Relaxed structures: Pnnm Pd2B(101) on Fm-3m Au(111)

1 cell of Pd2B(101) on 4 of Au(111), with [010] along [1-21]; the film is strained by +2.9% and −1.9% in the plane and −0.3% along its normal. The learned potential PET-MAD placed the film on the substrate, for up to three pairs of terminations. DFT then relaxed up to 6 Å on each side of the interface, with the rest of the substrate held and the rest of the film rigid, and the same atoms of each slab alone.

The interface (20 Au, 10 B and 20 Pd atoms), relaxed in r2SCAN+rVV10:
50
Lattice="0 5.0357 0 -5.8147 0 0 0 0 38.4" pbc="T T F"
Au -5.813 1.676 7.693
Au -2.906 1.676 7.693
Au -4.359 4.194 7.693
Au -1.452 4.194 7.693
Au -4.361 2.514 10.121
Au -1.454 2.514 10.121
Au -2.907 5.032 10.121
Au 0 5.032 10.121
Au -4.361 0.839 12.492
Au -1.454 0.839 12.492
Au -2.907 3.357 12.492
Au 0 3.357 12.492
Au -1.472 4.148 14.743
Au -4.369 4.187 14.743
Au -2.878 1.62 15.109
Au -5.785 1.7 15.077
Au -0.053 4.636 17.031
Au -2.96 3.829 17.052
Au -2.179 1.34 17.936
Au -5.093 2.095 17.931
Pd -1.317 3.742 19.336
Pd -4.231 4.745 19.337
B -2.337 0.438 19.908
B -5.24 3.008 19.903
Pd -0.485 1.249 20.573
Pd -3.39 2.204 20.572
Pd -5.376 3.744 21.872
Pd -2.468 4.74 21.872
B -0.597 0.468 22.512
B -3.506 2.982 22.515
Pd -4.54 1.225 23.157
Pd -1.633 2.224 23.153
Pd -3.613 3.744 24.462
Pd -0.724 4.749 24.459
B -4.649 0.468 25.103
B -1.742 2.982 25.104
Pd -2.762 1.22 25.749
Pd -5.686 2.226 25.744
Pd -4.753 4.741 27.049
Pd -1.848 3.74 27.053
B -2.897 0.472 27.708
B -5.807 2.973 27.706
Pd -0.999 1.18 28.294
Pd -3.909 2.262 28.29
Pd -0.083 3.758 29.664
Pd -2.992 4.721 29.666
B -1.161 0.45 30.331
B -4.066 2.988 30.327
Pd -5.073 1.191 30.676
Pd -2.162 2.251 30.677

The strained slab of Pnnm Pd2B(101) alone (10 B and 20 Pd atoms), relaxed in r2SCAN+rVV10:
30
Lattice="0 5.0357 0 -5.8147 0 0 0 0 25.6" pbc="T T F"
Pd -1.324 3.726 7.218
Pd -4.23 4.775 7.216
B -2.31 0.478 7.56
B -5.218 2.989 7.562
Pd -0.475 1.255 8.231
Pd -3.384 2.21 8.233
Pd -5.375 3.715 9.594
Pd -2.469 4.787 9.592
B -0.573 0.478 10.196
B -3.48 2.988 10.198
Pd -1.629 2.232 10.85
Pd -4.538 1.234 10.854
Pd -3.615 3.751 12.159
Pd -0.726 4.756 12.156
B -4.651 0.475 12.8
B -1.744 2.989 12.801
Pd -2.764 1.227 13.446
Pd -5.688 2.233 13.441
Pd -4.755 4.748 14.746
Pd -1.85 3.747 14.75
B -2.899 0.479 15.405
B -5.809 2.98 15.403
Pd -1.001 1.187 15.991
Pd -3.912 2.269 15.987
Pd -0.085 3.765 17.362
Pd -2.994 4.729 17.363
B -1.163 0.457 18.028
B -4.068 2.995 18.024
Pd -5.075 1.198 18.373
Pd -2.164 2.258 18.374
